Relaxed surfaces of LaAl2Ge2 (P-3m1)

Miller indices refer to the conventional cell with roughly a = 4.3 Å, c = 7.0 Å. A slab's termination, or an adsorbate's site, needn't be the most stable one. Unless it was free, the lattice is the bulk crystal's, which may come from another functional.

A (0001) slab with Al2Ge2 beyond the crystal's formula (4 Al, 4 Ge and 1 La atoms), relaxed in r2SCAN+rVV10:
9
Lattice="4.2725 0 0 -2.1362 3.7001 0 0 0 25.9005" pbc="T T F"
Ge 2.136 1.233 7.666
Al 0 2.467 8.179
Al 2.136 1.233 10.22
Ge 0 2.467 11.083
La 0 0 12.95
Ge 2.136 1.233 14.818
Al 0 2.467 15.681
Al 2.136 1.233 17.721
Ge 0 2.467 18.235

A (0001) slab with Ge4La beyond the crystal's formula (2 Al, 6 Ge and 2 La atoms), relaxed in r2SCAN+rVV10:
10
Lattice="4.2725 0 0 -2.1362 3.7001 0 0 0 27.828" pbc="T T F"
Ge 2.136 1.233 7.51
Ge 0 2.467 8.513
La 0 0 10.301
Ge 2.136 1.233 12.282
Al 0 2.467 12.966
Al 2.136 1.233 14.862
Ge 0 2.467 15.546
La 0 0 17.527
Ge 2.136 1.233 19.315
Ge 0 2.467 20.318

A (0001) slab (4 Al, 4 Ge and 2 La atoms), relaxed in r2SCAN+rVV10:
10
Lattice="4.2725 0 0 -2.1362 3.7001 0 0 0 27.828" pbc="T T F"
Al 2.136 1.233 7.971
Ge 0 2.467 8.293
La 0 0 10.379
Ge 2.136 1.233 12.302
Al 0 2.467 12.958
Al 2.136 1.233 14.87
Ge 0 2.467 15.526
La 0 0 17.449
Ge 2.136 1.233 19.535
Al 0 2.467 19.857

A (0001) slab with Ge4La beyond the crystal's formula (6 Al, 10 Ge and 4 La atoms), relaxed in r2SCAN+rVV10:
20
Lattice="4.2725 0 0 0 7.4001 0 0 0 27.828" pbc="T T F"
Ge 0 4.963 7.465
Al 2.136 1.239 7.991
Ge 0 2.515 8.409
Ge 2.136 6.154 8.443
La 2.136 3.727 10.324
La 0 7.383 10.378
Ge 2.136 1.241 12.301
Ge 0 4.931 12.291
Al 0 2.473 12.968
Al 2.136 6.174 12.962
Al 2.136 1.226 14.866
Al 0 4.927 14.86
Ge 0 2.469 15.537
Ge 2.136 6.159 15.527
La 0 0.017 17.45
La 2.136 3.674 17.504
Ge 2.136 1.246 19.385
Ge 0 4.885 19.419
Al 2.136 6.161 19.837
Ge 0 2.437 20.363

A (0001) slab with Al4Ge4 beyond the crystal's formula (6 Al, 6 Ge and 1 La atoms), relaxed in r2SCAN+rVV10:
13
Lattice="4.2725 0 0 -2.1362 3.7001 0 0 0 34.8782" pbc="T T F"
Ge 0.203 3.634 9.968
Al 2.343 2.396 10.061
Ge 1.984 1.017 12.332
Al -0.116 2.224 12.858
Al 2.462 0.693 14.89
Ge 0.316 1.937 15.494
La -1.833 3.175 17.439
Ge 2.437 0.694 19.384
Al 0.305 1.915 19.989
Al 2.404 1.213 22.02
Ge 0.263 2.491 22.546
Al -1.11 2.869 24.817
Ge 1.024 1.641 24.91
